Relaxed structures from a DFT study of Si at the coincidence interface of Mo(110) with TiN(001)

They can include metastable forms and reference structures, such as a clean host or a free molecule. Learned potentials proposed many of the starting structures, and made any amorphous part.

A slab (Mo70N40SiTi40), relaxed in r2SCAN with the first 32 atoms held:
151
Lattice="8.1857 0 0 1.819 10.29 0 0 0 33.25" pbc="T T F"
N 4.089 0.005 12.863
N 6.086 2.062 12.922
N 3.911 8.238 12.922
N 8.182 0.005 13.041
Ti 6.168 0.064 13.035
Ti 4.034 2.011 12.991
Ti 6.02 4.098 13.034
Ti 3.977 6.202 13.034
Ti 5.963 8.289 12.991
Ti 3.829 10.236 13.035
N 2.019 2.01 13.082
Ti 8.172 2.113 13.133
N 4.009 4.092 13.115
N 8.086 4.113 13.121
Ti 1.993 4.152 13.093
Ti 8.005 6.148 13.093
N 1.911 6.187 13.121
N 5.988 6.208 13.115
Ti 1.825 8.187 13.133
N 7.979 8.29 13.082
Mo 4.084 3.924 15.32
Mo 5.913 6.376 15.32
Mo 2.296 1.404 15.428
Mo 7.701 8.896 15.428
Mo 7.676 1.217 15.636
Mo 5.024 1.285 15.592
Mo 6.889 3.854 15.612
Mo 3.108 6.446 15.612
Mo 4.973 9.015 15.592
Mo 2.321 9.083 15.636
Mo 1.295 3.851 15.683
Mo 8.702 6.449 15.683
N 2.042 0.005 6.498
N 6.136 0.005 6.498
N 4.043 2.067 6.505
N 8.138 2.067 6.509
N 1.952 4.123 6.532
N 6.045 4.124 6.523
N 3.952 6.176 6.524
N 8.045 6.177 6.532
N 1.859 8.233 6.509
N 5.954 8.233 6.505
Ti 4.089 0.005 6.669
Ti 8.182 0.005 6.69
Ti 1.997 2.068 6.703
Ti 6.091 2.07 6.685
Ti 3.998 4.125 6.712
Ti 8.091 4.125 6.714
Ti 1.906 6.175 6.714
Ti 5.999 6.176 6.712
Ti 3.906 8.231 6.685
Ti 8 8.232 6.703
Ti 2.038 0.005 8.713
N 4.089 0.005 8.676
Ti 6.14 0.006 8.713
N 8.182 0.005 8.716
N 1.997 2.065 8.735
Ti 4.042 2.066 8.722
N 6.092 2.065 8.7
Ti 8.14 2.064 8.722
Ti 1.952 4.121 8.746
Ti 6.044 4.125 8.739
N 8.091 4.122 8.747
N 1.906 6.178 8.746
Ti 3.953 6.175 8.739
Ti 8.045 6.18 8.746
Ti 1.857 8.236 8.722
N 3.905 8.235 8.701
Ti 5.955 8.235 8.722
N 8.001 8.236 8.735
N 3.998 4.122 8.751
N 6 6.178 8.751
Ti 4.089 0.005 10.83
Ti 6.102 2.06 10.843
Ti 3.895 8.24 10.843
N 2.038 0.005 10.872
N 6.14 0.005 10.872
Ti 8.182 0.005 10.861
Ti 1.989 2.057 10.879
N 4.042 2.064 10.872
N 8.141 2.062 10.905
N 1.95 4.12 10.932
Ti 3.995 4.117 10.909
N 6.046 4.125 10.903
Ti 8.098 4.114 10.885
Ti 1.899 6.187 10.884
N 3.951 6.176 10.903
Ti 6.003 6.183 10.907
N 8.047 6.18 10.932
N 1.856 8.238 10.904
N 5.956 8.236 10.872
Ti 8.008 8.243 10.879
Mo 4.09 0.008 17.675
Mo 3.178 2.608 17.73
Mo 5.882 2.586 17.71
Mo 5.001 5.156 17.712
Mo 4.119 7.722 17.713
Mo 6.822 7.702 17.723
Mo 1.367 0.047 17.776
Mo 0.462 2.555 17.785
Mo 2.306 5.147 17.769
Mo 7.699 5.161 17.772
Mo 9.539 7.752 17.789
Mo 8.632 10.258 17.777
Mo 2.294 1.294 19.97
Mo 4.999 1.298 19.974
Mo 7.716 1.299 19.983
Mo 1.361 3.87 19.986
Mo 4.106 3.866 19.971
Mo 6.822 3.874 19.966
Mo 3.181 6.442 19.969
Mo 5.9 6.447 19.975
Mo 8.644 6.452 19.977
Mo 2.293 9.015 19.985
Mo 5.003 9.013 19.971
Mo 7.713 9.019 19.972
Mo 1.358 0.02 22.218
Mo 4.093 0.013 22.218
Mo 6.827 0.011 22.201
Mo 0.466 2.586 22.2
Mo 3.181 2.586 22.199
Mo 5.901 2.572 22.196
Mo 2.289 5.16 22.2
Mo 5.001 5.166 22.19
Mo 7.726 5.157 22.191
Mo 4.105 7.747 22.221
Mo 6.825 7.74 22.21
Mo 9.545 7.729 22.215
Mo 4.996 1.286 24.426
Mo 7.707 1.326 24.445
Mo 1.368 3.872 24.43
Mo 6.843 3.902 24.382
Mo 8.65 6.444 24.444
Mo 5.914 6.452 24.446
Mo 2.271 9.022 24.444
Mo 2.298 1.289 24.455
Mo 4.123 3.854 24.451
Mo 3.187 6.452 24.455
Mo 4.997 9.034 24.478
Mo 7.707 9.037 24.455
Mo 6.953 0.041 26.54
Mo 0.485 2.583 26.538
Si 5.97 2.644 26.517
Mo 3.234 2.667 26.499
Mo 5.001 5.154 26.533
Mo 6.809 7.649 26.523
Mo 4.051 7.683 26.542
Mo 1.244 0.058 26.566
Mo 2.272 5.123 26.555
Mo 7.711 5.128 26.568
Mo 9.502 7.72 26.577

A slab (Mo70N40SiTi40), relaxed in r2SCAN with the first 32 atoms held:
151
Lattice="8.1857 0 0 1.819 10.29 0 0 0 33.25" pbc="T T F"
N 4.089 0.005 12.863
N 6.086 2.062 12.922
N 3.911 8.238 12.922
N 8.182 0.005 13.041
Ti 6.168 0.064 13.035
Ti 4.034 2.011 12.991
Ti 6.02 4.098 13.034
Ti 3.977 6.202 13.034
Ti 5.963 8.289 12.991
Ti 3.829 10.236 13.035
N 2.019 2.01 13.082
Ti 8.172 2.113 13.133
N 4.009 4.092 13.115
N 8.086 4.113 13.121
Ti 1.993 4.152 13.093
Ti 8.005 6.148 13.093
N 1.911 6.187 13.121
N 5.988 6.208 13.115
Ti 1.825 8.187 13.133
N 7.979 8.29 13.082
Mo 4.084 3.924 15.32
Mo 5.913 6.376 15.32
Mo 2.296 1.404 15.428
Mo 7.701 8.896 15.428
Mo 7.676 1.217 15.636
Mo 5.024 1.285 15.592
Mo 6.889 3.854 15.612
Mo 3.108 6.446 15.612
Mo 4.973 9.015 15.592
Mo 2.321 9.083 15.636
Mo 1.295 3.851 15.683
Mo 8.702 6.449 15.683
N 2.042 0.005 6.499
N 6.136 0.005 6.499
N 4.043 2.067 6.505
N 8.138 2.067 6.509
N 1.952 4.123 6.532
N 6.045 4.124 6.524
N 3.952 6.176 6.524
N 8.045 6.177 6.532
N 1.859 8.233 6.509
N 5.954 8.233 6.505
Ti 4.089 0.005 6.67
Ti 8.182 0.005 6.69
Ti 1.997 2.068 6.703
Ti 6.091 2.07 6.686
Ti 3.998 4.125 6.713
Ti 8.091 4.125 6.714
Ti 1.906 6.175 6.714
Ti 5.999 6.176 6.713
Ti 3.906 8.231 6.686
Ti 8 8.232 6.703
Ti 2.038 0.005 8.714
N 4.089 0.005 8.677
Ti 6.14 0.005 8.714
N 8.182 0.005 8.716
N 1.997 2.065 8.736
Ti 4.042 2.066 8.723
N 6.092 2.065 8.701
Ti 8.14 2.064 8.722
Ti 1.952 4.121 8.747
Ti 6.044 4.125 8.74
N 8.092 4.122 8.747
N 1.906 6.178 8.747
Ti 3.953 6.175 8.74
Ti 8.045 6.179 8.747
Ti 1.857 8.236 8.722
N 3.905 8.235 8.701
Ti 5.955 8.234 8.723
N 8.001 8.235 8.736
N 3.998 4.122 8.752
N 6 6.178 8.752
Ti 4.089 0.005 10.83
Ti 6.102 2.06 10.843
Ti 3.895 8.24 10.843
N 2.038 0.005 10.872
N 6.14 0.005 10.872
Ti 8.182 0.005 10.861
Ti 1.989 2.057 10.879
N 4.042 2.064 10.872
N 8.141 2.062 10.905
N 1.95 4.12 10.932
Ti 3.994 4.117 10.908
N 6.047 4.125 10.904
Ti 8.098 4.114 10.885
Ti 1.899 6.186 10.885
N 3.951 6.176 10.903
Ti 6.003 6.183 10.908
N 8.047 6.18 10.932
N 1.856 8.238 10.905
N 5.956 8.236 10.872
Ti 8.008 8.243 10.879
Mo 4.088 0.003 17.674
Mo 3.175 2.599 17.727
Mo 5.878 2.579 17.712
Mo 4.997 5.147 17.71
Mo 4.117 7.716 17.712
Mo 6.82 7.696 17.727
Mo 1.366 0.043 17.777
Mo 0.458 2.55 17.79
Mo 2.301 5.14 17.769
Mo 7.694 5.155 17.769
Mo 9.537 7.745 17.79
Mo 8.629 10.252 17.777
Mo 2.292 1.279 19.974
Mo 4.996 1.292 19.971
Mo 7.708 1.285 19.984
Mo 1.354 3.853 19.98
Mo 4.096 3.858 19.976
Mo 6.816 3.862 19.976
Mo 3.177 6.429 19.976
Mo 5.897 6.432 19.976
Mo 8.639 6.438 19.98
Mo 2.285 9.006 19.984
Mo 4.997 8.999 19.971
Mo 7.701 9.012 19.974
Mo 1.351 0.001 22.208
Mo 0.469 2.567 22.212
Mo 3.175 2.583 22.206
Mo 5.896 2.566 22.197
Mo 4.996 5.144 22.199
Mo 7.721 5.133 22.204
Mo 2.27 5.154 22.204
Mo 4.096 7.722 22.197
Mo 6.816 7.704 22.206
Mo 9.522 7.72 22.212
Mo 5.905 10.289 22.218
Mo 8.641 10.286 22.208
Mo 5.011 1.332 24.422
Mo 4.107 3.859 24.444
Mo 6.836 3.863 24.398
Mo 3.155 6.422 24.398
Mo 5.883 6.426 24.445
Mo 4.979 8.953 24.422
Mo 2.292 1.252 24.458
Mo 7.696 1.299 24.451
Mo 1.351 3.848 24.453
Mo 8.64 6.438 24.453
Mo 2.295 8.986 24.451
Mo 7.698 9.033 24.458
Mo 1.341 0.066 26.51
Mo 3.135 2.518 26.533
Mo 0.476 2.571 26.53
Mo 9.514 7.713 26.53
Mo 6.856 7.767 26.533
Mo 8.649 10.218 26.51
Si 5.905 10.287 26.469
Mo 2.308 5.112 26.58
Mo 7.683 5.173 26.58
Mo 5.423 4.021 26.772
Mo 4.567 6.266 26.772

A slab (Mo70N40SiTi40), relaxed in r2SCAN with the first 32 atoms held:
151
Lattice="8.1857 0 0 1.819 10.29 0 0 0 33.25" pbc="T T F"
N 4.089 0.005 12.863
N 6.086 2.062 12.922
N 3.911 8.238 12.922
N 8.182 0.005 13.041
Ti 6.168 0.064 13.035
Ti 4.034 2.011 12.991
Ti 6.02 4.098 13.034
Ti 3.977 6.202 13.034
Ti 5.963 8.289 12.991
Ti 3.829 10.236 13.035
N 2.019 2.01 13.082
Ti 8.172 2.113 13.133
N 4.009 4.092 13.115
N 8.086 4.113 13.121
Ti 1.993 4.152 13.093
Ti 8.005 6.148 13.093
N 1.911 6.187 13.121
N 5.988 6.208 13.115
Ti 1.825 8.187 13.133
N 7.979 8.29 13.082
Mo 4.084 3.924 15.32
Mo 5.913 6.376 15.32
Mo 2.296 1.404 15.428
Mo 7.701 8.896 15.428
Mo 7.676 1.217 15.636
Mo 5.024 1.285 15.592
Mo 6.889 3.854 15.612
Mo 3.108 6.446 15.612
Mo 4.973 9.015 15.592
Mo 2.321 9.083 15.636
Mo 1.295 3.851 15.683
Mo 8.702 6.449 15.683
Si 2.039 0.014 4.828
N 6.137 0.007 6.479
N 1.952 4.127 6.524
N 6.046 4.126 6.533
N 3.952 6.176 6.517
N 8.045 6.18 6.54
Ti 4.133 0.008 6.578
Ti 8.141 0.01 6.588
Ti 1.992 2.112 6.595
N 4.053 2.083 6.556
N 8.128 2.084 6.556
N 1.851 8.222 6.559
Ti 3.909 8.19 6.591
N 5.965 8.219 6.551
N 2.042 0.008 6.654
Ti 6.093 2.079 6.692
Ti 4.006 4.131 6.718
Ti 8.085 4.13 6.717
Ti 1.9 6.173 6.72
Ti 6.005 6.176 6.714
Ti 7.999 8.227 6.707
N 4.088 0.008 8.65
Ti 2.042 0.006 8.657
Ti 6.141 0.006 8.738
N 8.185 0.006 8.682
N 1.998 2.064 8.7
Ti 4.034 2.059 8.719
N 6.093 2.065 8.702
Ti 8.15 2.057 8.725
Ti 6.043 4.124 8.749
N 8.093 4.121 8.746
N 1.906 6.182 8.749
Ti 3.951 6.179 8.747
N 5.999 6.182 8.75
Ti 1.867 8.244 8.718
N 3.905 8.239 8.673
Ti 5.945 8.246 8.723
N 8.001 8.237 8.734
Ti 1.956 4.12 8.756
N 3.999 4.119 8.753
Ti 8.046 6.181 8.756
Ti 4.094 0.005 10.837
Ti 6.102 2.058 10.838
N 2.038 0.006 10.85
N 6.14 0.006 10.872
Ti 8.18 0.005 10.884
Ti 1.989 2.054 10.909
N 4.039 2.063 10.875
N 8.144 2.06 10.911
N 1.952 4.117 10.931
Ti 3.996 4.119 10.896
N 6.048 4.125 10.905
Ti 8.097 4.111 10.878
Ti 1.898 6.186 10.876
N 3.951 6.18 10.903
Ti 6.005 6.186 10.905
N 8.047 6.181 10.934
N 1.858 8.241 10.911
Ti 3.895 8.244 10.859
N 5.953 8.239 10.876
Ti 8.009 8.247 10.871
Mo 4.089 0.005 17.676
Mo 3.176 2.599 17.726
Mo 5.879 2.578 17.71
Mo 4.998 5.149 17.71
Mo 4.118 7.72 17.712
Mo 6.82 7.7 17.727
Mo 1.367 0.044 17.778
Mo 0.46 2.55 17.789
Mo 2.303 5.143 17.767
Mo 7.693 5.156 17.766
Mo 9.538 7.749 17.788
Mo 8.63 10.255 17.778
Mo 2.294 1.28 19.976
Mo 4.994 1.294 19.977
Mo 7.706 1.289 19.986
Mo 1.357 3.856 19.975
Mo 4.101 3.859 19.971
Mo 6.817 3.865 19.972
Mo 3.18 6.435 19.972
Mo 5.895 6.44 19.971
Mo 8.64 6.443 19.974
Mo 2.29 9.01 19.985
Mo 5.002 9.005 19.978
Mo 7.703 9.019 19.976
Mo 1.354 0.01 22.208
Mo 4.088 0.005 22.25
Mo 6.822 -0.001 22.208
Mo 0.461 2.577 22.198
Mo 3.174 2.584 22.209
Mo 5.883 2.556 22.21
Mo 4.998 5.149 22.194
Mo 7.719 5.138 22.183
Mo 2.278 5.161 22.183
Mo 4.113 7.744 22.21
Mo 6.822 7.715 22.209
Mo 9.535 7.722 22.198
Mo 2.282 1.271 24.447
Mo 7.691 1.313 24.428
Mo 1.339 3.866 24.417
Mo 4.106 3.856 24.437
Mo 6.824 3.875 24.382
Mo 3.172 6.424 24.382
Mo 5.892 6.444 24.435
Mo 8.658 6.433 24.417
Mo 2.304 8.986 24.428
Mo 7.714 9.028 24.447
Mo 4.991 1.313 24.472
Mo 5.005 8.987 24.471
Mo 3.041 2.575 26.509
Mo 8.608 2.614 26.514
Mo 1.387 7.684 26.514
Mo 6.952 7.722 26.508
Mo 1.164 0.107 26.577
Mo 2.331 5.087 26.559
Mo 7.663 5.21 26.558
Mo 8.831 10.192 26.577
Mo 5.407 4.012 26.749
Mo 4.588 6.282 26.748
